Relaxed structures from a DFT study of these cases:
- tricarbonyl(trimethylenemethane)ruthenium adsorbed on a full inhibitor layer of HCOOH (bound by HCOOH → CHO2* + ½ H2; 5.6 per nm²) on bare TiN(100)
- the reaction [CHO2]* + Ru(tmm)(CO)3 → [CHO2]Ru(tmm)(CO)2* + CO (Ru(tmm)(CO)3 = tricarbonyl(trimethylenemethane)ruthenium) at a full inhibitor layer of HCOOH (bound by HCOOH → CHO2* + ½ H2; 5.6 per nm²) on bare TiN(100)
- the reaction Ru(tmm)(CO)3 → Ru(tmm)(CO)2* + CO* (Ru(tmm)(CO)3 = tricarbonyl(trimethylenemethane)ruthenium) at a full inhibitor layer of HCOOH (bound by HCOOH → CHO2* + ½ H2; 5.6 per nm²) on bare TiN(100)
- tricarbonyl(trimethylenemethane)ruthenium adsorbed on a full inhibitor layer of HCOOH (bound by HCOOH → CHO2* + ½ H2; 5.6 per nm²), less one molecule per cell, on bare TiN(100)
- the reaction Ru(tmm)(CO)3 → Ru(tmm)(CO)2* + CO* (Ru(tmm)(CO)3 = tricarbonyl(trimethylenemethane)ruthenium) at a full inhibitor layer of HCOOH (bound by HCOOH → CHO2* + ½ H2; 5.6 per nm²), less one molecule per cell, on bare TiN(100)
- the reaction [CHO2]* + Ru(tmm)(CO)3 → [CHO2]Ru(tmm)(CO)2* + CO (Ru(tmm)(CO)3 = tricarbonyl(trimethylenemethane)ruthenium) at a full inhibitor layer of HCOOH (bound by HCOOH → CHO2* + ½ H2; 5.6 per nm²), less one molecule per cell, on bare TiN(100)

They can include metastable forms and reference structures, such as a clean host or a free molecule. Learned potentials proposed many of the starting structures, and made any amorphous part.

A slab (C16H15N80O21RuTi80), relaxed in r2SCAN+rVV10 with the first 80 atoms held:
213
Lattice="13.3585 0 0 0 13.3585 0 0 0 27.5" pbc="T T F"
N 0 0 6
N 6.679 0 6
Ti 4.676 0.668 6
Ti 11.355 0.668 6
N 2.672 1.336 6
N 9.351 1.336 6
Ti 0.668 2.004 6
Ti 7.347 2.004 6
N 5.343 2.672 6
N 12.023 2.672 6
Ti 3.34 3.34 6
Ti 10.019 3.34 6
N 1.336 4.008 6
N 8.015 4.008 6
Ti 6.011 4.676 6
Ti 12.691 4.676 6
N 4.008 5.343 6
N 10.687 5.343 6
Ti 2.004 6.011 6
Ti 8.683 6.011 6
N 0 6.679 6
N 6.679 6.679 6
Ti 4.676 7.347 6
Ti 11.355 7.347 6
N 2.672 8.015 6
N 9.351 8.015 6
Ti 0.668 8.683 6
Ti 7.347 8.683 6
N 5.343 9.351 6
N 12.023 9.351 6
Ti 3.34 10.019 6
Ti 10.019 10.019 6
N 1.336 10.687 6
N 8.015 10.687 6
Ti 6.011 11.355 6
Ti 12.691 11.355 6
N 4.008 12.023 6
N 10.687 12.023 6
Ti 2.004 12.691 6
Ti 8.683 12.691 6
Ti 0 0 8.112
Ti 6.679 0 8.112
N 4.676 0.668 8.112
N 11.355 0.668 8.112
Ti 2.672 1.336 8.112
Ti 9.351 1.336 8.112
N 0.668 2.004 8.112
N 7.347 2.004 8.112
Ti 5.343 2.672 8.112
Ti 12.023 2.672 8.112
N 3.34 3.34 8.112
N 10.019 3.34 8.112
Ti 1.336 4.008 8.112
Ti 8.015 4.008 8.112
N 6.011 4.676 8.112
N 12.691 4.676 8.112
Ti 4.008 5.343 8.112
Ti 10.687 5.343 8.112
N 2.004 6.011 8.112
N 8.683 6.011 8.112
Ti 0 6.679 8.112
Ti 6.679 6.679 8.112
N 4.676 7.347 8.112
N 11.355 7.347 8.112
Ti 2.672 8.015 8.112
Ti 9.351 8.015 8.112
N 0.668 8.683 8.112
N 7.347 8.683 8.112
Ti 5.343 9.351 8.112
Ti 12.023 9.351 8.112
N 3.34 10.019 8.112
N 10.019 10.019 8.112
Ti 1.336 10.687 8.112
Ti 8.015 10.687 8.112
N 6.011 11.355 8.112
N 12.691 11.355 8.112
Ti 4.008 12.023 8.112
Ti 10.687 12.023 8.112
N 2.004 12.691 8.112
N 8.683 12.691 8.112
N 13.356 0 10.207
Ti 4.667 0.667 10.22
Ti 11.36 0.659 10.238
Ti 0.67 1.998 10.237
Ti 7.352 2.004 10.221
N 12.025 2.672 10.243
Ti 3.346 3.344 10.224
Ti 10.019 3.337 10.223
Ti 6.021 4.671 10.222
Ti 12.697 4.682 10.24
Ti 2.008 6.009 10.226
Ti 8.687 6.016 10.227
Ti 11.36 7.342 10.232
Ti 4.674 7.351 10.225
Ti 0.662 8.686 10.232
Ti 7.348 8.679 10.226
Ti 3.335 10.016 10.227
Ti 10.016 10.023 10.226
Ti 6.004 11.359 10.222
Ti 1.991 12.695 10.236
Ti 8.676 12.687 10.223
N 6.674 0.002 10.253
N 2.67 1.339 10.253
N 9.352 1.332 10.25
N 5.347 2.669 10.254
N 1.339 4.007 10.255
N 8.021 4.008 10.252
N 4.015 5.344 10.256
N 10.69 5.341 10.259
N 0.005 6.68 10.264
N 6.68 6.678 10.257
N 2.669 8.015 10.259
N 9.354 8.017 10.258
N 5.343 9.352 10.256
N 12.019 9.351 10.262
N 1.332 10.689 10.264
N 8.009 10.686 10.256
Ti 12.69 11.359 10.258
N 4.001 12.022 10.251
N 10.684 12.022 10.258
N 4.648 0.661 12.289
N 11.352 0.675 12.293
N 0.664 2.013 12.289
N 7.374 2.011 12.29
Ti 12.024 2.682 12.296
N 3.375 3.348 12.293
N 10.027 3.316 12.286
N 6.035 4.65 12.287
N 2.026 5.987 12.289
N 8.675 6.033 12.295
N 11.368 7.32 12.297
N 4.666 7.368 12.296
N 0.655 8.707 12.299
N 7.357 8.662 12.297
N 3.347 9.997 12.299
N 9.996 10.043 12.291
N 5.99 11.379 12.286
N 2.004 12.71 12.295
N 8.648 12.682 12.293
Ti 13.348 13.35 12.299
Ti 6.663 0.006 12.362
Ti 9.365 1.318 12.362
Ti 2.665 1.353 12.362
Ti 5.36 2.666 12.363
Ti 1.347 3.995 12.37
Ti 8.038 3.997 12.361
N 12.7 4.678 12.363
Ti 4.025 5.339 12.365
Ti 10.69 5.341 12.371
Ti 0.007 6.665 12.385
Ti 6.681 6.675 12.367
Ti 2.672 8.012 12.373
Ti 9.352 8.018 12.37
Ti 5.341 9.355 12.366
Ti 12.019 9.368 12.382
Ti 1.339 10.688 12.381
Ti 7.994 10.691 12.365
N 12.677 11.34 12.372
Ti 3.982 12.032 12.363
Ti 10.669 12.028 12.372
O 6.491 0.314 14.389
O 9.473 0.989 14.41
O 2.549 1.668 14.403
O 5.529 2.354 14.39
O 1.571 3.703 14.407
O 8.331 4.177 14.391
O 10.341 5.202 14.394
O 4.354 5.475 14.386
O 6.358 6.509 14.39
O 0.348 6.831 14.397
O 2.358 7.848 14.387
O 9.664 8.183 14.391
O 11.678 9.196 14.398
O 5.661 9.524 14.389
O 7.666 10.557 14.39
O 1.686 10.847 14.41
O 3.7 11.863 14.398
O 10.457 12.316 14.402
O 11.981 2.715 14.485
C 0.006 13.328 14.48
C 6.007 1.332 14.948
C 9.31 4.741 14.946
C 5.358 5.987 14.948
C 6.659 10.048 14.948
C 2.123 2.716 14.959
C 1.352 7.344 14.955
C 10.672 8.687 14.954
C 2.71 11.33 14.962
C 9.904 13.3 14.959
C 12.138 2.798 15.637
O 0.023 13.327 15.615
H 6.003 1.329 16.047
H 9.259 4.841 16.039
H 5.359 5.978 16.047
H 6.651 10.065 16.047
H 2.239 2.769 16.052
H 1.354 7.348 16.051
H 10.67 8.683 16.053
H 2.736 11.287 16.06
H 9.795 13.236 16.05
C 0.328 4.268 17.415
O 1.003 5.199 17.448
Ru 12.481 2.819 17.466
H 9.988 1.401 17.65
H 9.919 3.788 17.804
C 10.901 1.396 18.232
C 10.816 3.775 18.41
H 11.303 0.425 18.501
H 11.067 4.709 18.898
C 11.181 2.527 19.049
C 12.439 2.582 19.707
H 12.908 1.659 20.033
H 12.708 3.477 20.254

A slab (C16H15N80O21RuTi80), relaxed in r2SCAN+rVV10 with the first 80 atoms held:
213
Lattice="13.3585 0 0 0 13.3585 0 0 0 27.5" pbc="T T F"
N 0 0 6
N 6.679 0 6
Ti 4.676 0.668 6
Ti 11.355 0.668 6
N 2.672 1.336 6
N 9.351 1.336 6
Ti 0.668 2.004 6
Ti 7.347 2.004 6
N 5.343 2.672 6
N 12.023 2.672 6
Ti 3.34 3.34 6
Ti 10.019 3.34 6
N 1.336 4.008 6
N 8.015 4.008 6
Ti 6.011 4.676 6
Ti 12.691 4.676 6
N 4.008 5.343 6
N 10.687 5.343 6
Ti 2.004 6.011 6
Ti 8.683 6.011 6
N 0 6.679 6
N 6.679 6.679 6
Ti 4.676 7.347 6
Ti 11.355 7.347 6
N 2.672 8.015 6
N 9.351 8.015 6
Ti 0.668 8.683 6
Ti 7.347 8.683 6
N 5.343 9.351 6
N 12.023 9.351 6
Ti 3.34 10.019 6
Ti 10.019 10.019 6
N 1.336 10.687 6
N 8.015 10.687 6
Ti 6.011 11.355 6
Ti 12.691 11.355 6
N 4.008 12.023 6
N 10.687 12.023 6
Ti 2.004 12.691 6
Ti 8.683 12.691 6
Ti 0 0 8.112
Ti 6.679 0 8.112
N 4.676 0.668 8.112
N 11.355 0.668 8.112
Ti 2.672 1.336 8.112
Ti 9.351 1.336 8.112
N 0.668 2.004 8.112
N 7.347 2.004 8.112
Ti 5.343 2.672 8.112
Ti 12.023 2.672 8.112
N 3.34 3.34 8.112
N 10.019 3.34 8.112
Ti 1.336 4.008 8.112
Ti 8.015 4.008 8.112
N 6.011 4.676 8.112
N 12.691 4.676 8.112
Ti 4.008 5.343 8.112
Ti 10.687 5.343 8.112
N 2.004 6.011 8.112
N 8.683 6.011 8.112
Ti 0 6.679 8.112
Ti 6.679 6.679 8.112
N 4.676 7.347 8.112
N 11.355 7.347 8.112
Ti 2.672 8.015 8.112
Ti 9.351 8.015 8.112
N 0.668 8.683 8.112
N 7.347 8.683 8.112
Ti 5.343 9.351 8.112
Ti 12.023 9.351 8.112
N 3.34 10.019 8.112
N 10.019 10.019 8.112
Ti 1.336 10.687 8.112
Ti 8.015 10.687 8.112
N 6.011 11.355 8.112
N 12.691 11.355 8.112
Ti 4.008 12.023 8.112
Ti 10.687 12.023 8.112
N 2.004 12.691 8.112
N 8.683 12.691 8.112
N 13.356 -0.001 10.205
Ti 4.666 0.667 10.222
Ti 11.358 0.655 10.233
N 9.35 1.331 10.246
Ti 0.669 1.998 10.243
Ti 7.351 2.004 10.219
N 12.024 2.671 10.241
Ti 3.344 3.346 10.23
Ti 10.016 3.338 10.218
Ti 6.022 4.671 10.222
Ti 12.699 4.683 10.25
Ti 2.01 6.008 10.227
Ti 8.689 6.016 10.229
Ti 11.36 7.342 10.232
Ti 4.677 7.351 10.224
Ti 0.661 8.687 10.231
Ti 7.35 8.679 10.225
Ti 3.337 10.018 10.225
Ti 10.017 10.022 10.227
Ti 6.004 11.359 10.221
Ti 1.991 12.698 10.239
Ti 8.675 12.685 10.22
N 6.673 0.003 10.252
N 2.669 1.34 10.256
N 5.346 2.669 10.253
N 1.338 4.007 10.262
N 8.02 4.009 10.253
N 4.015 5.344 10.256
N 10.691 5.341 10.26
N 0.006 6.68 10.263
N 6.681 6.678 10.257
N 2.67 8.016 10.254
N 9.356 8.016 10.26
N 5.345 9.353 10.255
N 12.019 9.351 10.263
N 1.333 10.69 10.262
N 8.009 10.684 10.256
Ti 12.691 11.359 10.259
N 4.001 12.023 10.251
N 10.684 12.021 10.258
N 4.649 0.663 12.288
N 11.348 0.672 12.286
N 0.655 2.014 12.316
N 7.372 2.01 12.286
Ti 12.016 2.67 12.277
N 10.025 3.313 12.278
N 3.37 3.354 12.299
N 6.036 4.651 12.287
N 2.031 5.991 12.288
N 8.678 6.032 12.301
N 11.371 7.319 12.297
N 4.67 7.368 12.295
N 0.659 8.709 12.297
N 7.359 8.662 12.296
N 3.351 10 12.294
N 9.997 10.042 12.292
N 5.99 11.38 12.286
N 2.004 12.712 12.301
N 8.645 12.679 12.287
Ti 13.352 13.353 12.295
Ti 6.66 0.004 12.36
Ti 9.354 1.316 12.354
Ti 2.658 1.355 12.357
Ti 5.364 2.666 12.358
Ti 1.337 3.997 12.362
Ti 8.039 4 12.363
N 12.698 4.671 12.388
Ti 4.025 5.341 12.363
Ti 10.696 5.337 12.373
Ti 0.015 6.672 12.377
Ti 6.682 6.676 12.366
Ti 2.681 8.016 12.358
Ti 9.354 8.015 12.374
Ti 5.343 9.357 12.364
Ti 12.02 9.367 12.385
Ti 1.341 10.687 12.378
Ti 7.996 10.69 12.365
N 12.677 11.339 12.371
Ti 3.982 12.033 12.363
Ti 10.667 12.03 12.374
O 6.492 0.316 14.387
O 9.43 0.985 14.393
O 2.662 1.738 14.414
O 5.547 2.365 14.392
O 8.348 4.153 14.396
O 10.367 5.158 14.398
O 4.359 5.468 14.395
O 6.361 6.507 14.391
O 0.396 6.859 14.378
O 2.405 7.874 14.383
O 9.67 8.178 14.391
O 11.682 9.193 14.399
O 5.663 9.52 14.389
O 7.667 10.555 14.389
O 1.695 10.83 14.408
O 3.703 11.86 14.401
O 10.442 12.327 14.405
O 11.822 2.521 14.532
O 1.669 3.769 14.535
C 13.325 13.225 14.472
C 6.026 1.341 14.947
C 2.462 2.849 14.949
C 1.399 7.369 14.941
C 6.662 10.043 14.947
C 9.35 4.668 14.956
C 5.365 5.982 14.951
C 10.674 8.686 14.957
C 2.718 11.314 14.961
C 9.882 13.313 14.954
C 12.48 2.997 15.369
O 13.283 13.091 15.596
H 3.039 3.091 15.85
H 6.039 1.344 16.047
H 1.394 7.371 16.04
H 6.657 10.054 16.046
H 9.785 13.269 16.049
H 9.342 4.688 16.055
H 5.374 5.971 16.05
H 10.671 8.685 16.054
H 2.748 11.26 16.059
Ru 0.314 3.774 16.539
C 12.826 5.463 16.537
O 12.199 6.392 16.789
H 2.217 1.687 17.331
H 0.502 1.114 17.636
C 1.197 1.941 17.594
H 2.809 4.092 17.96
C 1.765 4.23 18.218
C 0.937 3.085 18.396
H 12.184 2.573 18.536
C 12.887 3.396 18.495
H 1.53 5.133 18.767
H 12.589 4.288 19.034

A slab (C16H15N80O21RuTi80), relaxed in r2SCAN+rVV10 with the first 80 atoms held:
213
Lattice="13.3585 0 0 0 13.3585 0 0 0 27.5" pbc="T T F"
N 0 0 6
N 6.679 0 6
Ti 4.676 0.668 6
Ti 11.355 0.668 6
N 2.672 1.336 6
N 9.351 1.336 6
Ti 0.668 2.004 6
Ti 7.347 2.004 6
N 5.343 2.672 6
N 12.023 2.672 6
Ti 3.34 3.34 6
Ti 10.019 3.34 6
N 1.336 4.008 6
N 8.015 4.008 6
Ti 6.011 4.676 6
Ti 12.691 4.676 6
N 4.008 5.343 6
N 10.687 5.343 6
Ti 2.004 6.011 6
Ti 8.683 6.011 6
N 0 6.679 6
N 6.679 6.679 6
Ti 4.676 7.347 6
Ti 11.355 7.347 6
N 2.672 8.015 6
N 9.351 8.015 6
Ti 0.668 8.683 6
Ti 7.347 8.683 6
N 5.343 9.351 6
N 12.023 9.351 6
Ti 3.34 10.019 6
Ti 10.019 10.019 6
N 1.336 10.687 6
N 8.015 10.687 6
Ti 6.011 11.355 6
Ti 12.691 11.355 6
N 4.008 12.023 6
N 10.687 12.023 6
Ti 2.004 12.691 6
Ti 8.683 12.691 6
Ti 0 0 8.112
Ti 6.679 0 8.112
N 4.676 0.668 8.112
N 11.355 0.668 8.112
Ti 2.672 1.336 8.112
Ti 9.351 1.336 8.112
N 0.668 2.004 8.112
N 7.347 2.004 8.112
Ti 5.343 2.672 8.112
Ti 12.023 2.672 8.112
N 3.34 3.34 8.112
N 10.019 3.34 8.112
Ti 1.336 4.008 8.112
Ti 8.015 4.008 8.112
N 6.011 4.676 8.112
N 12.691 4.676 8.112
Ti 4.008 5.343 8.112
Ti 10.687 5.343 8.112
N 2.004 6.011 8.112
N 8.683 6.011 8.112
Ti 0 6.679 8.112
Ti 6.679 6.679 8.112
N 4.676 7.347 8.112
N 11.355 7.347 8.112
Ti 2.672 8.015 8.112
Ti 9.351 8.015 8.112
N 0.668 8.683 8.112
N 7.347 8.683 8.112
Ti 5.343 9.351 8.112
Ti 12.023 9.351 8.112
N 3.34 10.019 8.112
N 10.019 10.019 8.112
Ti 1.336 10.687 8.112
Ti 8.015 10.687 8.112
N 6.011 11.355 8.112
N 12.691 11.355 8.112
Ti 4.008 12.023 8.112
Ti 10.687 12.023 8.112
N 2.004 12.691 8.112
N 8.683 12.691 8.112
N 13.356 0 10.23
Ti 4.671 0.67 10.219
Ti 11.337 0.681 10.228
N 2.671 1.34 10.245
Ti 0.667 2.029 10.228
Ti 7.361 2.006 10.225
N 12.024 2.674 10.211
Ti 3.348 3.342 10.222
Ti 10.031 3.338 10.239
Ti 6.018 4.672 10.222
Ti 2.004 6.004 10.228
Ti 8.691 6.012 10.238
Ti 11.363 7.346 10.239
Ti 4.672 7.353 10.225
Ti 0.666 8.686 10.232
Ti 7.348 8.679 10.226
Ti 3.333 10.014 10.229
Ti 10.013 10.021 10.222
Ti 12.681 11.333 10.227
Ti 5.997 11.36 10.222
N 10.683 12.022 10.249
Ti 2.019 12.689 10.211
Ti 8.675 12.683 10.221
N 6.675 0.003 10.254
N 9.349 1.334 10.254
N 5.35 2.669 10.254
N 1.338 4.012 10.259
N 8.022 4.008 10.259
Ti 12.686 4.673 10.265
N 4.013 5.345 10.256
N 10.692 5.342 10.279
N 0.003 6.678 10.267
N 6.68 6.678 10.255
N 2.667 8.013 10.26
N 9.355 8.014 10.26
N 12.018 9.346 10.262
N 5.342 9.352 10.258
N 1.333 10.688 10.259
N 8.006 10.686 10.254
N 4.005 12.021 10.251
Ti 13.355 13.345 12.204
N 11.368 0.649 12.287
N 4.648 0.661 12.285
N 0.672 1.983 12.284
N 7.375 2.01 12.299
Ti 12.031 2.675 12.301
N 3.377 3.345 12.29
N 10.025 3.318 12.311
N 6.028 4.652 12.281
N 2.026 5.986 12.293
N 8.679 6.036 12.305
N 11.369 7.325 12.309
N 4.663 7.37 12.295
N 0.654 8.713 12.301
N 7.355 8.663 12.295
N 3.343 10 12.303
N 9.996 10.044 12.278
N 5.987 11.381 12.287
N 1.983 12.719 12.285
N 8.65 12.678 12.289
Ti 6.663 0.008 12.363
Ti 2.658 1.348 12.357
Ti 9.362 1.315 12.366
Ti 5.357 2.666 12.365
Ti 1.352 4.001 12.377
Ti 8.039 3.983 12.372
N 12.702 4.681 12.396
Ti 4.026 5.339 12.366
Ti 10.698 5.333 12.392
Ti 0.003 6.662 12.392
Ti 6.675 6.679 12.359
Ti 2.667 8.014 12.376
Ti 9.356 8.022 12.372
Ti 5.339 9.356 12.369
Ti 12.024 9.364 12.381
Ti 1.333 10.695 12.377
Ti 7.993 10.694 12.363
N 12.687 11.366 12.362
Ti 3.986 12.032 12.362
Ti 10.679 12.029 12.362
O 6.481 0.31 14.388
O 9.474 0.959 14.393
O 2.535 1.647 14.399
C 12.297 2.237 14.427
O 5.519 2.349 14.39
O 1.596 3.694 14.387
O 8.237 4.26 14.399
O 4.349 5.481 14.387
O 6.341 6.535 14.387
O 0.342 6.835 14.403
O 2.354 7.848 14.394
O 9.642 8.254 14.389
O 11.656 9.264 14.381
O 5.661 9.533 14.389
O 7.665 10.567 14.386
O 1.652 10.908 14.401
O 3.68 11.895 14.388
O 10.477 12.3 14.4
O 10.254 5.267 14.535
C 9.005 5.164 14.826
C 5.989 1.323 14.949
C 5.344 6.009 14.947
C 10.612 8.842 14.942
C 6.659 10.059 14.947
C 2.121 2.701 14.954
C 1.353 7.335 14.962
C 2.669 11.404 14.955
C 9.92 13.282 14.955
O 12.613 1.74 15.399
H 8.575 5.965 15.435
H 5.968 1.312 16.048
H 2.211 2.755 16.047
H 5.341 6.011 16.047
H 10.537 9.006 16.021
H 6.652 10.077 16.046
H 9.822 13.24 16.05
H 1.362 7.32 16.06
H 2.672 11.414 16.054
H 9.452 2.428 16.218
C 12.562 4.766 16.694
O 0.338 4.651 16.841
Ru 10.686 4.925 16.853
C 10.126 2.741 17.007
H 7.869 4.2 16.977
H 10.962 2.088 17.224
C 10.754 6.707 17.436
C 8.612 4.503 17.706
C 9.648 3.589 18.044
O 10.795 7.707 18.012
H 8.299 5.234 18.442
C 10.691 4.163 18.857
H 11.557 3.555 19.089
H 10.419 4.89 19.613

A slab (C15H15N80O20RuTi80), relaxed in r2SCAN+rVV10 with the first 80 atoms held:
211
Lattice="13.3585 0 0 0 13.3585 0 0 0 27.5" pbc="T T F"
N 0 0 6
N 6.679 0 6
Ti 4.676 0.668 6
Ti 11.355 0.668 6
N 2.672 1.336 6
N 9.351 1.336 6
Ti 0.668 2.004 6
Ti 7.347 2.004 6
N 5.343 2.672 6
N 12.023 2.672 6
Ti 3.34 3.34 6
Ti 10.019 3.34 6
N 1.336 4.008 6
N 8.015 4.008 6
Ti 6.011 4.676 6
Ti 12.691 4.676 6
N 4.008 5.343 6
N 10.687 5.343 6
Ti 2.004 6.011 6
Ti 8.683 6.011 6
N 0 6.679 6
N 6.679 6.679 6
Ti 4.676 7.347 6
Ti 11.355 7.347 6
N 2.672 8.015 6
N 9.351 8.015 6
Ti 0.668 8.683 6
Ti 7.347 8.683 6
N 5.343 9.351 6
N 12.023 9.351 6
Ti 3.34 10.019 6
Ti 10.019 10.019 6
N 1.336 10.687 6
N 8.015 10.687 6
Ti 6.011 11.355 6
Ti 12.691 11.355 6
N 4.008 12.023 6
N 10.687 12.023 6
Ti 2.004 12.691 6
Ti 8.683 12.691 6
Ti 0 0 8.112
Ti 6.679 0 8.112
N 4.676 0.668 8.112
N 11.355 0.668 8.112
Ti 2.672 1.336 8.112
Ti 9.351 1.336 8.112
N 0.668 2.004 8.112
N 7.347 2.004 8.112
Ti 5.343 2.672 8.112
Ti 12.023 2.672 8.112
N 3.34 3.34 8.112
N 10.019 3.34 8.112
Ti 1.336 4.008 8.112
Ti 8.015 4.008 8.112
N 6.011 4.676 8.112
N 12.691 4.676 8.112
Ti 4.008 5.343 8.112
Ti 10.687 5.343 8.112
N 2.004 6.011 8.112
N 8.683 6.011 8.112
Ti 0 6.679 8.112
Ti 6.679 6.679 8.112
N 4.676 7.347 8.112
N 11.355 7.347 8.112
Ti 2.672 8.015 8.112
Ti 9.351 8.015 8.112
N 0.668 8.683 8.112
N 7.347 8.683 8.112
Ti 5.343 9.351 8.112
Ti 12.023 9.351 8.112
N 3.34 10.019 8.112
N 10.019 10.019 8.112
Ti 1.336 10.687 8.112
Ti 8.015 10.687 8.112
N 6.011 11.355 8.112
N 12.691 11.355 8.112
Ti 4.008 12.023 8.112
Ti 10.687 12.023 8.112
N 2.004 12.691 8.112
N 8.683 12.691 8.112
N 13.355 0 10.232
Ti 4.664 0.671 10.221
Ti 11.329 0.658 10.215
N 2.673 1.34 10.249
N 9.347 1.332 10.247
Ti 0.689 2.021 10.214
Ti 7.358 2.002 10.224
N 12.025 2.673 10.238
Ti 3.348 3.346 10.224
Ti 10.011 3.342 10.223
Ti 6.022 4.672 10.224
Ti 12.696 4.694 10.244
Ti 2.007 6.003 10.229
Ti 8.693 6.015 10.237
Ti 11.36 7.347 10.24
Ti 4.675 7.352 10.224
Ti 0.663 8.684 10.232
Ti 7.35 8.676 10.226
Ti 3.334 10.017 10.226
Ti 10.014 10.024 10.227
Ti 12.682 11.334 10.231
Ti 5.998 11.359 10.222
Ti 2.016 12.688 10.213
Ti 8.673 12.682 10.22
N 6.672 0.002 10.253
N 5.35 2.669 10.255
N 1.34 4.012 10.256
N 8.02 4.009 10.252
N 4.016 5.345 10.258
N 10.692 5.342 10.269
N 0.005 6.682 10.268
N 6.682 6.677 10.257
N 2.669 8.014 10.256
N 9.356 8.015 10.261
N 12.017 9.347 10.264
N 5.344 9.352 10.257
N 1.332 10.688 10.258
N 8.006 10.684 10.256
N 4.004 12.022 10.252
N 10.682 12.019 10.253
Ti 12.03 2.676 12.231
Ti 13.348 13.356 12.208
N 4.645 0.662 12.288
N 11.375 0.675 12.304
N 0.643 1.991 12.301
N 7.374 2.009 12.295
N 3.375 3.346 12.29
N 10.039 3.308 12.308
N 6.033 4.651 12.286
N 2.026 5.99 12.297
N 8.687 6.031 12.309
N 11.37 7.321 12.306
N 4.667 7.37 12.295
N 0.655 8.718 12.288
N 7.357 8.661 12.296
N 3.345 10.003 12.297
N 9.997 10.042 12.292
N 5.986 11.38 12.289
N 1.98 12.722 12.286
N 8.646 12.674 12.279
Ti 6.657 0.006 12.361
Ti 2.659 1.349 12.358
Ti 9.357 1.312 12.351
Ti 5.361 2.667 12.366
Ti 1.342 4 12.372
Ti 8.043 3.993 12.351
N 12.7 4.666 12.392
Ti 4.025 5.338 12.369
Ti 10.702 5.326 12.379
Ti 0.01 6.672 12.389
Ti 6.68 6.676 12.366
Ti 2.679 8.018 12.364
Ti 9.356 8.014 12.376
Ti 5.342 9.358 12.368
Ti 12.015 9.366 12.385
Ti 1.327 10.698 12.373
Ti 7.996 10.691 12.366
N 12.684 11.368 12.371
Ti 3.983 12.029 12.363
Ti 10.68 12.027 12.366
O 6.474 0.307 14.389
O 9.399 0.927 14.371
O 2.537 1.653 14.401
O 5.524 2.352 14.391
O 1.592 3.698 14.382
O 8.27 4.266 14.384
O 4.351 5.486 14.386
O 6.353 6.523 14.391
O 0.342 6.944 14.386
O 2.365 7.931 14.374
O 9.67 8.169 14.399
O 11.674 9.2 14.4
O 5.663 9.527 14.388
O 7.669 10.556 14.388
O 1.647 10.899 14.399
O 3.676 11.882 14.39
O 10.45 12.295 14.398
O 10.343 5.16 14.52
H 11.402 2.059 14.71
C 5.992 1.325 14.949
C 2.131 2.715 14.948
C 5.35 6.005 14.949
C 1.322 7.509 14.939
C 6.663 10.047 14.948
C 9.85 13.256 14.942
C 9.157 4.927 14.961
C 10.676 8.68 14.961
C 2.669 11.38 14.954
H 13.04 2.069 15.563
C 11.988 2.326 15.585
H 8.905 5.368 15.931
H 5.982 1.319 16.048
H 9.308 2.511 16.031
H 2.248 2.785 16.04
H 5.346 6.005 16.048
H 1.264 7.647 16.024
H 6.657 10.058 16.047
H 9.714 13.202 16.031
H 10.682 8.668 16.06
H 2.681 11.364 16.053
Ru 11.513 4.351 16.446
C 13.254 5.053 16.477
C 11.311 2.338 16.845
O 0.972 5.313 16.795
C 9.949 2.749 16.87
C 10.889 5.669 17.63
H 9.471 2.876 17.834
H 13.168 2.7 17.933
C 12.103 2.904 17.912
O 10.536 6.425 18.425
H 11.64 3.035 18.883
